Relaxed crystal structures

YCoH6 (R-3m), relaxed in r2SCAN:
{"group": "R-3m", "cell": {"a": 4.292, "c": 11.053}, "sites": [["Y", "3a", 0, 0, 0], ["Co", "3b", 0, 0, 0.5], ["H", "18h", 0.165, 0.835, 0.2418]]}

YCo2B6 (Cmmm), relaxed in r2SCAN:
{"group": "Cmmm", "cell": {"a": 4.443, "b": 11.197, "c": 3.214}, "sites": [["Y", "2a", 0, 0, 0], ["Co", "4i", 0, 0.2953, 0], ["B", "4j", 0, 0.4238, 0.5], ["B", "8q", 0.1919, 0.1742, 0.5]]}

YCoB4 (Cmcm), relaxed in r2SCAN:
{"group": "Cmcm", "cell": {"a": 3.294, "b": 11.532, "c": 5.877}, "sites": [["Y", "4c", 0, 0.4055, 0.25], ["Co", "4c", 0, 0.6746, 0.25], ["B", "8f", 0, 0.0655, 0.0949], ["B", "8f", 0, 0.2081, 0.0169]]}

YCoB4 (Imma), relaxed in r2SCAN:
{"group": "Imma", "cell": {"a": 3.253, "b": 6.14, "c": 11.421}, "sites": [["Y", "4e", 0, 0.25, 0.6088], ["Co", "4e", 0, 0.25, 0.3453], ["B", "8h", 0, 0.0956, 0.0603], ["B", "8h", 0, 0.0298, 0.2099]]}
